Relaxed structures: Pm-3m SrTl(100) on I-42d CuPN2(101)

5 cells of SrTl(100) on 4 of CuPN2(101), with [02-1] along [10-1]; the film is strained by −1.3% and −1.7% in the plane and +1.5% along its normal. The learned potential PET-MAD placed the film on the substrate, for up to three pairs of terminations. DFT then relaxed up to 6 Å on each side of the interface, with the rest of the substrate held and the rest of the film rigid, and the same atoms of each slab alone.

The interface (40 Cu, 80 N, 40 P, 15 Sr and 15 Tl atoms), relaxed in r2SCAN+rVV10:
190
Lattice="0 8.8651 0 -8.9001 0 0 0 0 44.8" pbc="T T F"
Cu -8.887 6.995 7.02
Cu -4.437 6.995 7.02
N -7.353 8.017 7.132
N -2.903 8.017 7.132
Cu -8.682 0.445 7.837
Cu -4.232 0.445 7.837
N -7.778 2.101 8.441
N -3.328 2.101 8.441
P -4.482 3.327 8.444
P -0.032 3.327 8.444
N -5.594 6.464 8.469
N -1.144 6.464 8.469
P -6.693 7.699 8.539
P -2.243 7.699 8.539
N -5.893 0.247 9.077
N -1.442 0.247 9.077
N -8.145 4.657 9.13
N -3.695 4.657 9.13
P -6.66 1.656 9.518
P -2.21 1.656 9.518
P -8.895 6.029 9.544
P -4.445 6.029 9.544
N -5.538 2.832 9.784
N -1.088 2.832 9.784
N -7.771 7.242 9.787
N -3.321 7.242 9.787
Cu -6.67 4.378 10.422
Cu -2.22 4.378 10.422
Cu -8.893 8.808 10.474
Cu -4.443 8.808 10.474
N -7.431 1.325 10.992
N -2.981 1.325 10.992
N -5.222 5.767 11.011
N -0.772 5.767 11.011
Cu -4.469 2.68 11.458
Cu -0.019 2.68 11.458
Cu -6.676 7.136 11.472
Cu -2.226 7.136 11.472
N -7.789 4.273 12.267
N -3.339 4.273 12.267
N -5.565 8.707 12.271
N -1.115 8.707 12.271
P -6.682 1.048 12.411
P -2.232 1.048 12.411
P -4.455 5.477 12.417
P -0.005 5.477 12.417
N -5.939 2.434 12.912
N -1.489 2.434 12.912
N -8.164 6.867 12.912
N -3.714 6.867 12.912
P -6.675 3.821 13.393
P -2.225 3.821 13.393
P -4.45 8.254 13.393
P 0 8.254 13.393
N -7.788 0.587 13.548
N -3.337 0.587 13.548
N -5.563 5.02 13.548
N -1.113 5.02 13.548
Cu -4.45 2.164 14.355
Cu 0 2.164 14.355
Cu -6.675 6.596 14.355
Cu -2.225 6.596 14.355
N -7.411 3.551 14.836
N -2.961 3.551 14.836
N -5.186 7.983 14.836
N -0.736 7.983 14.836
Cu -6.675 0.506 15.317
Cu -2.225 0.506 15.317
Cu -4.45 4.938 15.317
Cu 0 4.938 15.317
N -5.563 2.082 16.124
N -1.113 2.082 16.124
N -7.788 6.515 16.124
N -3.337 6.515 16.124
P -6.675 3.28 16.279
P -2.225 3.28 16.279
P -4.45 7.713 16.279
P 0 7.713 16.279
N -8.164 0.235 16.76
N -3.714 0.235 16.76
N -5.939 4.668 16.76
N -1.489 4.668 16.76
P -4.45 1.623 17.241
P 0 1.623 17.241
P -6.675 6.055 17.241
P -2.225 6.055 17.241
N -7.788 2.821 17.397
N -3.337 2.821 17.397
N -5.563 7.253 17.397
N -1.113 7.253 17.397
Cu -4.45 4.397 18.204
Cu 0 4.397 18.204
Cu -6.675 8.83 18.204
Cu -2.225 8.83 18.204
N -5.186 1.352 18.685
N -0.736 1.352 18.685
N -7.411 5.785 18.685
N -2.961 5.785 18.685
Cu -6.675 2.74 19.166
Cu -2.225 2.74 19.166
Cu -4.45 7.172 19.166
Cu 0 7.172 19.166
N -5.563 4.316 19.973
N -1.113 4.316 19.973
N -7.788 8.749 19.973
N -3.337 8.749 19.973
P -4.45 1.082 20.128
P 0 1.082 20.128
P -6.675 5.514 20.128
P -2.225 5.514 20.128
N -8.164 2.469 20.609
N -3.714 2.469 20.609
N -5.939 6.902 20.609
N -1.489 6.902 20.609
P -8.897 3.859 21.078
P -4.453 3.854 21.094
P -6.68 8.287 21.102
P -2.232 8.287 21.106
N -5.556 0.619 21.262
N -1.108 0.62 21.26
N -7.787 5.061 21.252
N -3.338 5.058 21.258
Cu -6.659 2.172 22.044
Cu -2.205 2.182 22.026
Cu -8.897 6.645 22.046
Cu -4.45 6.635 22.061
N -5.197 3.59 22.545
N -0.743 3.588 22.513
N -7.427 8.024 22.545
N -2.977 8.027 22.557
Cu -6.668 4.966 22.986
Cu -2.259 4.965 23.002
Cu -4.506 0.53 23.087
Cu -0.038 0.524 23.06
N -3.292 2.113 23.735
N -7.739 2.101 23.767
N -1.118 6.516 23.778
N -5.557 6.558 23.795
P -8.879 3.266 23.924
P -4.433 3.263 23.968
P -6.704 7.737 24.003
P -2.226 7.72 23.998
N -8.138 4.664 24.429
N -5.965 0.241 24.534
N -1.465 0.226 24.513
N -3.73 4.675 24.512
P -2.262 1.665 25.029
P -4.5 6.111 25.009
P -0.037 6.06 24.963
P -6.755 1.648 25.056
N -1.066 2.828 25.061
N -7.83 7.273 25.101
N -3.322 7.268 25.143
N -5.494 2.787 25.163
Cu -6.537 4.601 25.528
Cu -2.116 4.535 25.556
Cu -0.28 8.838 26.154
N -0.663 5.716 26.392
N -5.199 5.925 26.438
Sr -4.35 0.309 26.51
Cu -7.294 1.07 27.186
Sr -0.157 3.346 27.358
Sr -7.274 6.842 27.6
Sr -4.899 3.707 27.657
Sr -2.466 6.567 27.666
Tl -0.599 0.244 28.911
Tl -6.069 1.031 29.532
Tl -2.49 2.813 29.664
Tl -7.545 4.564 30.064
Tl -4.628 6.238 30.159
Sr -3.325 0.12 31.535
Sr -1.594 5.491 31.66
Sr -8.724 1.913 31.757
Sr -7.116 7.398 31.807
Sr -5.084 3.482 31.87
Tl -6.07 1.007 33.776
Tl -2.51 2.78 33.776
Tl -7.85 4.553 33.776
Tl -4.29 6.326 33.776
Tl -0.73 8.099 33.776
Sr -3.399 0.12 35.755
Sr -8.739 1.893 35.755
Sr -5.179 3.666 35.755
Sr -1.619 5.439 35.755
Sr -6.959 7.212 35.755
Tl -6.067 1.001 37.767
Tl -2.507 2.774 37.767
Tl -7.847 4.547 37.767
Tl -4.287 6.32 37.767
Tl -0.727 8.093 37.767

The strained slab of Pm-3m SrTl(100) alone (15 Sr and 15 Tl atoms), relaxed in r2SCAN+rVV10:
30
Lattice="0 8.8651 0 -8.9001 0 0 0 0 24" pbc="T T F"
Sr -3.381 0.192 7.023
Sr -8.722 1.966 7.02
Sr -5.163 3.734 7.027
Sr -1.607 5.51 7.019
Sr -6.942 7.28 7.014
Tl -6.055 1.071 8.868
Tl -2.489 2.852 8.873
Tl -7.836 4.627 8.869
Tl -4.276 6.399 8.87
Tl -0.708 8.169 8.866
Sr -3.383 0.189 10.996
Sr -8.723 1.963 10.996
Sr -5.165 3.734 10.995
Sr -1.605 5.51 10.995
Sr -6.944 7.281 10.997
Tl -6.055 1.076 13.093
Tl -2.494 2.849 13.093
Tl -7.835 4.622 13.093
Tl -4.274 6.395 13.093
Tl -0.715 8.168 13.093
Sr -3.384 0.189 15.072
Sr -8.724 1.962 15.072
Sr -5.164 3.735 15.072
Sr -1.604 5.508 15.072
Sr -6.944 7.281 15.072
Tl -6.052 1.07 17.083
Tl -2.492 2.843 17.083
Tl -7.832 4.616 17.083
Tl -4.272 6.389 17.083
Tl -0.712 8.162 17.083

The interface (40 Cu, 80 N, 40 P, 15 Sr and 15 Tl atoms), relaxed in r2SCAN+rVV10:
190
Lattice="0 8.8651 0 -8.9001 0 0 0 0 44.8" pbc="T T F"
Cu -8.887 6.995 6.862
Cu -4.437 6.995 6.862
N -7.353 8.017 6.974
N -2.903 8.017 6.974
Cu -8.682 0.445 7.679
Cu -4.232 0.445 7.679
N -7.778 2.101 8.283
N -3.328 2.101 8.283
P -4.482 3.327 8.286
P -0.032 3.327 8.286
N -5.594 6.464 8.311
N -1.144 6.464 8.311
P -6.693 7.699 8.381
P -2.243 7.699 8.381
N -5.893 0.247 8.919
N -1.442 0.247 8.919
N -8.145 4.657 8.972
N -3.695 4.657 8.972
P -6.66 1.656 9.36
P -2.21 1.656 9.36
P -8.895 6.029 9.385
P -4.445 6.029 9.385
N -5.538 2.832 9.626
N -1.088 2.832 9.626
N -7.771 7.242 9.629
N -3.321 7.242 9.629
Cu -6.67 4.378 10.264
Cu -2.22 4.378 10.264
Cu -8.893 8.808 10.316
Cu -4.443 8.808 10.316
N -7.431 1.325 10.834
N -2.981 1.325 10.834
N -5.222 5.767 10.854
N -0.772 5.767 10.854
Cu -4.469 2.68 11.3
Cu -0.019 2.68 11.3
Cu -6.676 7.136 11.314
Cu -2.226 7.136 11.314
N -7.789 4.273 12.108
N -3.339 4.273 12.108
N -5.565 8.707 12.113
N -1.115 8.707 12.113
P -6.682 1.048 12.252
P -2.232 1.048 12.252
P -4.455 5.477 12.259
P -0.005 5.477 12.259
N -5.939 2.434 12.753
N -1.489 2.434 12.753
N -8.164 6.867 12.753
N -3.714 6.867 12.753
P -6.675 3.821 13.235
P -2.225 3.821 13.235
P -4.45 8.254 13.235
P 0 8.254 13.235
N -7.788 0.587 13.39
N -3.337 0.587 13.39
N -5.563 5.02 13.39
N -1.113 5.02 13.39
Cu -4.45 2.164 14.197
Cu 0 2.164 14.197
Cu -6.675 6.596 14.197
Cu -2.225 6.596 14.197
N -7.411 3.551 14.678
N -2.961 3.551 14.678
N -5.186 7.983 14.678
N -0.736 7.983 14.678
Cu -6.675 0.506 15.159
Cu -2.225 0.506 15.159
Cu -4.45 4.938 15.159
Cu 0 4.938 15.159
N -5.563 2.082 15.966
N -1.113 2.082 15.966
N -7.788 6.515 15.966
N -3.337 6.515 15.966
P -6.675 3.28 16.121
P -2.225 3.28 16.121
P -4.45 7.713 16.121
P 0 7.713 16.121
N -8.164 0.235 16.602
N -3.714 0.235 16.602
N -5.939 4.668 16.602
N -1.489 4.668 16.602
P -4.45 1.623 17.083
P 0 1.623 17.083
P -6.675 6.055 17.083
P -2.225 6.055 17.083
N -7.788 2.821 17.239
N -3.337 2.821 17.239
N -5.563 7.253 17.239
N -1.113 7.253 17.239
Cu -4.45 4.397 18.046
Cu 0 4.397 18.046
Cu -6.675 8.83 18.046
Cu -2.225 8.83 18.046
N -5.186 1.352 18.527
N -0.736 1.352 18.527
N -7.411 5.785 18.527
N -2.961 5.785 18.527
Cu -6.675 2.74 19.008
Cu -2.225 2.74 19.008
Cu -4.45 7.172 19.008
Cu 0 7.172 19.008
N -5.563 4.316 19.815
N -1.113 4.316 19.815
N -7.788 8.749 19.815
N -3.337 8.749 19.815
P -4.45 1.082 19.97
P 0 1.082 19.97
P -6.675 5.514 19.97
P -2.225 5.514 19.97
N -8.164 2.469 20.451
N -3.714 2.469 20.451
N -5.939 6.902 20.451
N -1.489 6.902 20.451
P -4.454 3.856 20.943
P -0.003 3.856 20.944
P -6.682 8.287 20.944
P -2.233 8.287 20.946
N -5.566 0.627 21.095
N -1.111 0.623 21.101
N -7.783 5.055 21.099
N -3.333 5.053 21.1
Cu -6.685 2.189 21.913
Cu -2.22 2.192 21.886
Cu -8.893 6.635 21.875
Cu -4.446 6.627 21.885
N -5.197 3.589 22.385
N -0.74 3.582 22.385
N -7.435 8.006 22.369
N -2.994 8.011 22.369
Cu -4.478 0.532 22.895
Cu -0.025 0.535 22.922
Cu -6.713 4.934 22.888
Cu -2.263 4.947 22.89
N -7.763 2.082 23.647
N -3.32 2.089 23.593
N -5.555 6.522 23.596
N -1.117 6.544 23.575
P -8.896 3.263 23.838
P -4.441 3.268 23.83
P -6.679 7.726 23.821
P -2.251 7.733 23.827
N -5.92 0.219 24.279
N -1.502 0.224 24.306
N -8.167 4.674 24.328
N -3.701 4.658 24.35
P -6.65 1.588 24.834
P -2.227 1.614 24.799
P -4.49 6.083 24.799
P -0.051 6.118 24.765
N -1.097 2.811 24.937
N -3.342 7.241 24.936
N -7.794 7.263 24.921
N -5.53 2.809 24.956
Cu -6.607 4.474 25.558
Cu -2.138 4.419 25.67
N -5.246 5.814 26.21
N -0.829 5.835 26.153
Cu -2.306 6.881 26.734
Cu -6.811 6.989 26.702
Tl -3.202 2.124 27.164
Tl -7.002 1.182 27.442
Tl -8.352 4.805 27.669
Tl -4.481 7.859 27.719
Tl -0.929 8.787 27.936
Sr -5.129 4.538 28.296
Sr -1.849 6.061 29.823
Sr -0.044 2.513 29.983
Sr -7.149 7.84 29.95
Sr -3.691 0.881 30.135
Tl -4.586 6.651 31.685
Tl -7.956 5.149 31.828
Tl -0.964 8.682 31.841
Tl -2.903 3.578 31.85
Tl -6.299 1.811 31.955
Sr -3.653 0.772 33.895
Sr -0.093 2.545 33.895
Sr -5.433 4.318 33.895
Sr -1.873 6.091 33.895
Sr -7.213 7.864 33.895
Tl -6.322 1.66 36.049
Tl -2.762 3.433 36.049
Tl -8.102 5.206 36.049
Tl -4.542 6.979 36.049
Tl -0.982 8.752 36.049
Sr -3.654 0.768 37.931
Sr -0.094 2.541 37.931
Sr -5.434 4.314 37.931
Sr -1.874 6.087 37.931
Sr -7.214 7.86 37.931

The strained slab of Pm-3m SrTl(100) alone (15 Sr and 15 Tl atoms), relaxed in r2SCAN+rVV10:
30
Lattice="0 8.8651 0 -8.9001 0 0 0 0 24" pbc="T T F"
Tl -2.49 3.327 6.868
Tl -5.043 7.025 6.934
Tl -0.691 0.013 7.043
Tl -6.374 1.301 7.028
Tl -8.144 5.496 7.008
Sr -3.621 0.751 9.018
Sr -5.417 4.259 8.964
Sr -1.948 6.104 9.011
Sr -0.051 2.596 9.16
Sr -7.241 7.859 9.375
Tl -2.796 3.434 11.03
Tl -6.249 1.719 11.074
Tl -8.108 5.168 11.086
Tl -4.498 6.935 11.064
Tl -1.072 8.751 11.076
Sr -3.654 0.769 13.139
Sr -0.094 2.542 13.139
Sr -5.434 4.315 13.139
Sr -1.874 6.088 13.139
Sr -7.214 7.861 13.139
Tl -6.323 1.657 15.292
Tl -2.763 3.43 15.292
Tl -8.103 5.203 15.292
Tl -4.543 6.976 15.292
Tl -0.983 8.749 15.292
Sr -3.655 0.765 17.175
Sr -0.095 2.538 17.175
Sr -5.435 4.311 17.175
Sr -1.875 6.084 17.175
Sr -7.215 7.857 17.175
